Relaxed structures: PtSi on AlP(110)

The contact is strained to fit the semiconductor's face, in one or more orientations, and the learned potential PET-MAD chose the terminations. DFT then relaxed each cell, with the semiconductor's middle held.

A periodic cell with two interfaces (Al72P70Pt60Si50), relaxed in r2SCAN:
252
Lattice="3.8692 5.4719 0 -11.6077 10.9438 0 5.4288 -3.3405 43.2053" pbc="T T T"
Al -1.935 2.736 0
Al 1.935 2.736 0
P -3.869 4.104 0
P 0 4.104 0
Al -5.804 8.208 0
Al -1.935 8.208 0
P -7.738 9.576 0
P -3.869 9.576 0
Al -5.804 13.68 0
P -7.738 15.048 0
Al -3.869 5.472 1.935
Al 0 5.472 1.935
Al 3.869 5.472 1.935
P -5.804 6.84 1.935
P -1.935 6.84 1.935
P 1.935 6.84 1.935
Al -7.738 10.944 1.935
Al -3.869 10.944 1.935
P -9.673 12.312 1.935
P -5.804 12.312 1.935
Al -1.935 2.736 3.869
Al 1.935 2.736 3.869
P -3.869 4.104 3.869
P 0 4.104 3.869
Al -5.804 8.208 3.869
Al -1.935 8.208 3.869
P -7.738 9.576 3.869
P -3.869 9.576 3.869
Al -5.804 13.68 3.869
P -7.738 15.048 3.869
P 1.944 1.324 5.766
Al -3.877 5.496 5.806
Al 0.008 5.498 5.768
Al 3.868 5.456 5.806
P -1.927 6.852 5.79
P 1.945 6.851 5.792
Al -3.867 10.925 5.824
P -5.799 12.288 5.801
P -5.821 6.86 5.87
Al -7.727 10.898 5.87
Al 1.93 2.705 7.663
Al -1.926 2.79 7.693
P 3.877 4.029 7.702
P 0.029 4.112 7.674
Al -1.893 8.248 7.7
P -3.873 9.52 7.748
Al -5.787 13.631 7.741
P -3.855 4.179 7.768
Al -5.829 8.168 7.892
P -7.746 9.553 7.89
P 1.886 1.302 9.538
Al 0.065 5.576 9.511
Al 3.886 5.378 9.629
P 2.036 6.831 9.554
P -1.87 6.893 9.608
P -5.746 12.172 9.61
Al -3.829 5.576 9.723
Al -3.828 10.827 9.702
Al -7.778 10.988 9.843
P -5.854 6.852 9.92
P 3.904 3.845 11.426
P 0.185 4.088 11.355
Al 1.966 2.538 11.525
Al -1.719 2.696 11.505
P -3.563 4.133 11.529
Al -1.618 8.224 11.547
Al -5.937 13.275 11.641
P -3.542 9.563 11.712
Al -6.299 7.38 12.321
P -8 10.737 12.378
Al 0.375 6.12 12.768
Pt 1.737 0.982 13.405
Pt -8.316 8.604 13.423
Pt -4.3 8.298 13.628
Pt -3.046 10.807 13.611
Pt -6.076 11.686 13.624
Pt -2.941 4.802 13.729
Pt 2.489 7.055 13.72
Pt 0.195 3.868 13.765
Pt 4.245 3.954 13.772
Pt -1.493 7.322 13.817
Si -4.791 6.082 14.271
Si -6.227 9.413 14.398
Si 3.631 1.806 14.485
Si 2.245 4.86 14.536
Si 0.614 8.147 14.59
Si -4.284 12.108 15.224
Si -1.136 5.326 15.314
Si 0.418 2.011 15.369
Si -2.678 8.744 15.424
Si -9.59 9.827 15.41
Pt -7.604 8.69 16.286
Pt -2.214 10.907 16.3
Pt 2.438 0.991 16.398
Pt 0.857 4.2 16.442
Pt -4.798 7.979 16.417
Pt -6.317 11.236 16.436
Pt 3.702 3.568 16.495
Pt -3.253 4.634 16.492
Pt 2.164 6.785 16.527
Pt -0.699 7.474 16.5
Si -4.369 10.139 17.308
Si -5.908 13.392 17.337
Si -1.319 3.497 17.41
Si 4.138 5.714 17.416
Si -2.888 6.805 17.397
Si -6.339 7.398 18.171
Si -0.958 9.564 18.198
Si -7.869 10.663 18.203
Si 2.16 2.991 18.255
Si 0.594 6.249 18.27
Pt -2.918 10.725 19.118
Pt -4.45 13.99 19.136
Pt 1.738 0.837 19.201
Pt 0.145 4.117 19.216
Pt -1.399 7.435 19.219
Pt -5.701 11.4 19.242
Pt 4.367 3.71 19.256
Pt -2.641 4.816 19.298
Pt 2.79 6.973 19.3
Pt -4.168 8.116 19.252
Si 3.926 1.565 20.217
Si 2.358 4.819 20.236
Si -4.611 5.965 20.211
Si 0.797 8.136 20.242
Si -6.14 9.242 20.192
Si 5.856 4.282 21.038
Si -4.19 11.966 21.025
Si 0.423 2.103 21.061
Si -1.135 5.385 21.08
Si -2.67 8.686 21.067
Pt 2.417 0.958 21.983
Pt 0.852 4.245 22.024
Pt -0.69 7.533 22.036
Pt -7.622 8.638 21.98
Pt -2.222 10.844 21.99
Pt -6.372 11.228 22.05
Pt 3.647 3.562 22.071
Pt 2.092 6.865 22.077
Pt -4.836 7.954 22.108
Pt -3.311 4.674 22.153
Si 5.663 2.431 23.006
Si 4.096 5.685 23.024
Si -4.378 10.102 23.043
Si -1.345 3.528 23.097
Si -2.866 6.828 23.098
Si 3.77 -0.319 23.846
Si 2.176 2.932 23.88
Si 0.597 6.244 23.893
Si -6.28 7.353 23.914
Si -0.885 9.567 23.959
Pt 1.796 0.745 24.76
Pt 4.359 3.625 24.838
Pt 0.237 4.072 24.803
Pt 2.796 6.906 24.787
Pt -2.828 10.672 24.814
Pt -4.4 13.944 24.757
Pt -1.318 7.413 24.861
Pt -5.673 11.373 24.859
Pt -2.598 4.866 24.972
Pt -4.117 8.129 24.973
Si 3.921 1.438 25.908
Si 0.81 8.173 25.858
Si -6.095 9.266 25.853
Si 2.361 4.756 25.971
Si -4.662 6.068 26.033
Si 0.251 2.102 26.692
Si 5.749 4.289 26.739
Si -4.475 12.171 26.777
Si -2.727 8.828 26.864
Si -1.298 5.495 27.003
Pt 3.696 3.301 27.509
Pt 2.012 6.747 27.464
Pt -7.731 8.843 27.492
Pt 2.129 1.009 27.564
Pt 0.557 4.227 27.559
Pt -0.806 7.712 27.649
Pt -2.575 11.101 27.633
Pt -3.428 4.758 27.657
Pt -4.818 8.021 27.845
Pt 5.24 0.395 27.862
Al 3.882 5.547 28.512
P -4.497 10.153 28.887
Al -2.804 6.796 28.951
Al -6.303 7.208 29.624
P -0.039 8.98 29.556
Al 5.469 1.949 29.745
Al 1.882 7.64 29.736
Al 1.787 2.11 29.782
P 7.409 3.253 29.84
P -0.059 3.544 29.754
P 3.692 3.503 29.918
P -2.353 6.257 31.346
Al -4.277 10.398 31.417
Al 3.52 -0.689 31.643
Al -0.325 4.986 31.555
Al -0.327 10.234 31.567
P 5.388 0.711 31.731
P 1.672 0.766 31.727
P 1.634 6.303 31.671
P -2.245 11.576 31.656
Al 3.569 4.985 31.769
Al -2.329 7.573 33.365
P -4.246 8.956 33.363
P -0.345 3.583 33.505
Al -6.155 7.564 33.522
P -0.37 8.917 33.516
Al 5.431 2.11 33.609
Al 1.583 2.193 33.591
P 7.379 3.434 33.571
P 3.533 3.521 33.606
Al 1.615 7.654 33.58
P -2.321 6.25 35.375
Al -4.231 10.3 35.378
Al -0.368 10.318 35.437
Al 3.498 -0.62 35.475
P 5.442 0.724 35.504
P 1.58 0.786 35.497
Al -0.365 4.909 35.456
Al 3.514 4.9 35.519
P 1.584 6.263 35.494
P -2.299 11.682 35.456
Al 1.564 2.149 37.42
Al 5.442 2.12 37.411
P -0.37 3.524 37.391
P 3.511 3.496 37.417
P 7.37 3.489 37.408
Al -6.172 7.59 37.389
Al -2.314 7.588 37.362
Al 1.566 7.624 37.418
P -4.24 8.969 37.363
P -0.378 8.973 37.392
Al 3.494 -0.604 39.336
P 1.56 0.763 39.336
P 5.429 0.763 39.336
Al -0.375 4.867 39.336
Al 3.494 4.867 39.336
P -2.31 6.235 39.336
P 1.56 6.235 39.336
Al -4.244 10.339 39.336
Al -0.375 10.339 39.336
P -2.31 11.707 39.336
Al 1.56 2.131 41.271
Al 5.429 2.131 41.271
P -0.375 3.499 41.271
P 3.494 3.499 41.271
P 7.363 3.499 41.271
Al -6.179 7.603 41.271
Al -2.31 7.603 41.271
Al 1.56 7.603 41.271
P -4.244 8.971 41.271
P -0.375 8.971 41.271

A periodic cell with two interfaces (Al72P70Pt60Si50), relaxed in r2SCAN:
252
Lattice="3.8692 5.4719 0 -11.6077 10.9438 0 4.3117 -7.0563 43.5673" pbc="T T T"
Al -1.935 2.736 0
Al 1.935 2.736 0
P -3.869 4.104 0
P 0 4.104 0
Al -5.804 8.208 0
Al -1.935 8.208 0
P -7.738 9.576 0
P -3.869 9.576 0
Al -5.804 13.68 0
P -7.738 15.048 0
Al 0 0 1.935
Al -3.869 5.472 1.935
Al 0 5.472 1.935
P -5.804 6.84 1.935
P -1.935 6.84 1.935
P 1.935 6.84 1.935
Al -7.738 10.944 1.935
Al -3.869 10.944 1.935
P -9.673 12.312 1.935
P -5.804 12.312 1.935
Al -1.935 2.736 3.869
Al 1.935 2.736 3.869
P -3.869 4.104 3.869
P 0 4.104 3.869
Al -5.804 8.208 3.869
Al -1.935 8.208 3.869
P -7.738 9.576 3.869
P -3.869 9.576 3.869
Al -5.804 13.68 3.869
P -7.738 15.048 3.869
Al 0.005 0.015 5.793
P 1.949 1.376 5.843
Al -3.879 5.478 5.802
Al -0.002 5.486 5.769
P -1.941 6.846 5.808
P 1.936 6.841 5.791
Al -7.723 10.943 5.809
Al -3.87 10.948 5.796
P -5.797 12.323 5.8
P -5.81 6.857 5.865
Al -1.927 2.743 7.715
P -3.866 4.09 7.718
P 0.011 4.083 7.661
P 3.868 4.124 7.723
Al -1.945 8.224 7.744
P -3.889 9.558 7.714
Al -5.803 13.74 7.698
Al 1.951 2.742 7.808
P -7.71 9.585 7.759
Al -5.804 8.181 7.873
Al -0.027 5.542 9.475
Al -3.871 11.041 9.522
P -1.905 1.328 9.615
Al -7.741 11.034 9.626
P -5.795 12.389 9.605
Al 0.04 -0.022 9.672
Al -3.867 5.411 9.672
P -1.985 6.863 9.665
P 1.926 1.408 9.797
P -5.778 6.804 9.869
P -0.298 4.355 11.453
Al -1.912 2.523 11.647
P -3.781 3.981 11.555
P 3.906 3.976 11.562
P -4.121 10.041 11.629
P -7.827 9.819 11.663
Al -5.622 13.498 11.698
Al -1.495 7.735 11.837
Al 2.165 1.646 12.216
Al -6.072 6.463 12.325
Al 1.758 4.872 12.551
Si -5.936 9.661 12.876
Pt 1.689 -0.69 13.209
Pt 0.237 2.881 13.319
Pt -0.934 5.763 13.327
Pt -2.721 9.284 13.326
Pt -4.545 11.857 13.277
Pt -3.997 5.258 13.536
Pt -7.388 11.503 13.523
Pt -2.135 1.405 13.923
Pt 3.15 3.248 13.924
Pt -5.131 7.87 14.067
Si -2.115 3.849 14.169
Si 0.17 0.697 14.425
Si -2.623 7.157 14.398
Si -5.957 13.466 14.394
Si -7.165 7.285 15.175
Si 2.807 -0.275 15.335
Si -5.471 4.197 15.379
Si 1.325 3.035 15.465
Si -0.081 6.285 15.467
Pt 4.116 1.738 16.111
Pt 2.608 5.108 16.116
Pt -5.983 9.524 16.134
Pt -2.836 2.935 16.238
Pt -4.247 6.237 16.159
Pt -8.791 8.669 16.625
Pt -1.738 7.656 16.747
Pt -3.254 10.908 16.69
Pt 1.284 1.043 16.784
Pt -0.201 4.365 16.873
Si -4.208 8.43 17.24
Si -5.762 11.559 17.331
Si -1.141 1.742 17.421
Si 4.256 3.874 17.367
Si -2.668 5.019 17.427
Si 3.142 1.46 18.335
Si -5.366 5.889 18.291
Si -6.972 9.177 18.263
Si -3.867 2.595 18.433
Si 1.608 4.759 18.38
Pt 1.981 -0.673 19.006
Pt -8.094 7.042 18.97
Pt -2.72 9.232 19.006
Pt 0.399 2.652 19.095
Pt -1.206 5.982 19.071
Pt -5.302 7.883 19.61
Pt -6.782 11.138 19.65
Pt -2.202 1.275 19.689
Pt 3.289 3.429 19.661
Pt -3.764 4.596 19.716
Si 1.913 -2.725 20.308
Si 0.411 0.576 20.334
Si -1.281 3.86 20.32
Si -2.88 7.146 20.316
Si -4.337 10.432 20.29
Si -7.035 7.374 21.241
Si 3.053 -0.263 21.264
Si 1.466 3.026 21.305
Si -5.556 4.046 21.269
Si -0.158 6.266 21.291
Pt -1.151 -0.342 21.888
Pt -2.88 2.957 21.947
Pt -5.908 9.573 21.949
Pt 4.271 1.856 21.97
Pt -4.465 6.278 21.966
Pt 2.954 -2.249 22.599
Pt 1.464 1.026 22.628
Pt -0.292 4.25 22.561
Pt -7.199 5.368 22.584
Pt -1.86 7.514 22.604
Si 0.577 -1.434 23.171
Si -1.274 1.694 23.213
Si -2.861 5.018 23.257
Si -4.301 8.353 23.263
Si -5.719 11.632 23.299
Si 1.513 4.692 24.104
Si -4.001 2.557 24.183
Si -5.476 5.889 24.237
Si -6.916 9.206 24.246
Si 3.252 1.566 24.261
Pt 0.193 2.613 24.822
Pt 2.147 -0.594 24.943
Pt -1.341 5.756 24.939
Pt -7.969 6.984 24.92
Pt -2.701 9.12 24.904
Pt -2.419 1.251 25.349
Pt 3.36 3.684 25.294
Pt -5.245 7.909 25.542
Pt 5.031 0.234 25.623
Pt -3.914 4.538 25.562
Si 1.817 -2.784 26.221
Si 0.548 0.728 26.234
Si -1.485 3.648 26.255
Si -2.928 7.02 26.255
Si -4.246 10.364 26.295
Si 3.338 -0.318 27.173
Si 0.081 5.78 27.177
Si -6.895 7.248 27.232
Si -5.415 3.697 27.294
Pt -1.259 -0.152 27.51
Si 2.867 2.956 27.489
Pt -3.112 2.671 27.693
Pt 0.487 3.448 27.664
Pt -4.641 6.538 27.93
Pt -5.708 9.368 28.058
Pt 3.138 -2.347 28.317
Pt 1.759 1.038 28.288
Pt 4.666 1.76 28.263
Pt -1.768 6.97 28.302
Pt -7.025 5.057 28.518
Al -1.013 1.893 28.789
Al -3.737 8.299 29.47
P 6.217 0.34 29.625
Al -3.32 3.809 29.892
P -5.162 5.339 29.939
Al 0.507 -1.913 30.037
P -1.296 -0.292 30.067
Al 0.477 4.091 30.06
P -1.511 5.358 30.073
Al 4.496 -1.335 30.214
P 2.284 -0.371 30.15
Al 2.427 -4.327 31.904
P -3.405 2.516 31.926
P 0.459 2.579 31.945
P -3.467 8.017 31.858
P 4.376 -2.933 31.96
Al 2.324 1.109 32.02
Al -1.45 1.183 31.982
Al -5.332 6.592 31.964
Al -1.512 6.67 31.983
P 4.299 2.386 32.06
Al -3.436 9.353 33.823
Al 0.435 -1.629 33.921
Al 4.33 -1.586 33.908
P 2.361 -0.262 33.936
P -1.469 -0.221 33.889
P 6.268 -0.211 33.854
Al -3.398 3.872 33.863
Al 0.441 3.914 33.898
P -5.355 5.215 33.879
P -1.492 5.276 33.904
Al 2.388 -4.323 35.812
P 4.327 -2.96 35.831
Al 2.367 1.138 35.847
Al -1.485 1.156 35.826
P -3.419 2.522 35.819
P 0.448 2.528 35.827
Al -5.352 6.602 35.81
Al -1.489 6.629 35.833
P -3.429 7.99 35.782
P 4.308 2.493 35.854
Al -3.427 9.346 37.74
Al 0.441 -1.59 37.769
Al 4.318 -1.588 37.763
P -1.488 -0.216 37.761
P 2.377 -0.227 37.775
P 6.253 -0.218 37.753
Al -3.423 3.884 37.757
Al 0.442 3.891 37.764
P -5.36 5.25 37.759
P -1.492 5.26 37.767
Al 2.377 -4.32 39.698
P 0.442 -2.952 39.698
P 4.312 -2.952 39.698
Al -1.492 1.152 39.698
Al 2.377 1.152 39.698
P -3.427 2.52 39.698
P 0.442 2.52 39.698
Al -5.361 6.624 39.698
Al -1.492 6.624 39.698
P -3.427 7.991 39.698
Al 0.442 -1.584 41.633
Al 4.312 -1.584 41.633
P -1.492 -0.216 41.633
P 2.377 -0.216 41.633
P 6.246 -0.216 41.633
Al -3.427 3.888 41.633
Al 0.442 3.888 41.633
P -5.361 5.256 41.633
P -1.492 5.256 41.633
Al -3.427 9.359 41.633

A periodic cell with two interfaces (Al28P27Pt18Si16), relaxed in r2SCAN:
89
Lattice="3.8692 5.4719 0 -3.8692 5.4719 0 -0.9375 -3.332 38.5409" pbc="T T T"
Al -1.935 2.736 0
Al 1.935 2.736 0
P 0 4.104 0
P 0 9.576 0
Al 0 0 1.935
Al 0 5.472 1.935
P -1.935 6.84 1.935
P 1.935 6.84 1.935
Al -1.935 2.736 3.869
Al 1.935 2.736 3.869
P 0 4.104 3.869
P 0 9.576 3.869
Al -0.008 -0.004 5.81
Al -0.003 5.477 5.793
P -1.942 6.837 5.79
P 1.931 6.85 5.838
Al 1.921 2.744 7.709
P -0.016 4.102 7.711
P -0.005 9.567 7.745
Al -1.941 2.715 7.821
Al -0.019 5.496 9.611
P -1.961 6.848 9.631
Al -0.015 -0.012 9.678
P 1.925 6.838 9.805
Al 1.896 2.868 11.46
P -0.091 4.086 11.499
P -3.824 4.043 11.593
Al -1.929 2.575 11.96
Al 0.013 5.651 13.224
Al -0.139 0.095 13.345
P -2.003 6.93 13.337
Pt -2.005 1.429 14.205
Pt -0.559 3.736 14.784
Si -2.081 5.443 15.301
Pt 1.841 2.421 15.618
Si 1.012 5.127 15.729
Si 0.318 7.915 15.695
Pt -0.51 -0.545 15.924
Si -0.422 1.834 16.298
Pt -2.137 3.742 17.136
Pt -0.603 6.115 17.342
Si 1.596 2.545 18.037
Pt 1.714 4.982 18.38
Si 0.164 -0.65 18.524
Si 0.83 7.507 18.61
Pt -0.681 1.994 18.818
Si -0.542 4.389 19.107
Pt -2.208 6.179 19.717
Pt -0.749 8.556 20.068
Si 1.447 5.065 20.85
Si 0.092 1.82 21.232
Pt -2.261 2.061 21.251
Si -3.133 4.505 21.294
Pt -0.809 4.549 21.683
Si -0.658 6.902 21.927
Pt 1.563 3.183 22.455
Pt -0.818 0.078 22.715
Si -2.561 2.143 23.69
Si 0.594 1.54 24.059
Si -0.029 4.359 24.051
Pt -2.477 4.585 24.147
Pt -0.943 7.016 24.502
Si -0.879 -1.553 24.58
Pt 1.552 5.647 25.246
Pt -0.939 2.638 25.46
Al -2.691 4.879 26.718
Al 0.318 4.304 26.873
P -0.893 6.394 26.863
P -0.735 0.877 26.958
P -2.864 3.586 28.78
Al -0.915 7.689 28.828
Al -1.006 2.112 28.952
P 0.953 3.468 28.956
Al -2.88 4.903 30.758
Al 0.963 4.893 30.832
P -0.946 6.285 30.756
P -0.972 0.755 30.861
P -2.877 3.532 32.71
P 0.984 3.507 32.747
Al -0.94 7.621 32.726
Al -0.953 2.151 32.759
P -0.937 0.772 34.672
Al -2.872 4.876 34.672
Al 0.997 4.876 34.672
P -0.937 6.244 34.672
Al -0.937 2.14 36.606
P -2.872 3.508 36.606
P 0.997 3.508 36.606
Al -0.937 7.612 36.606
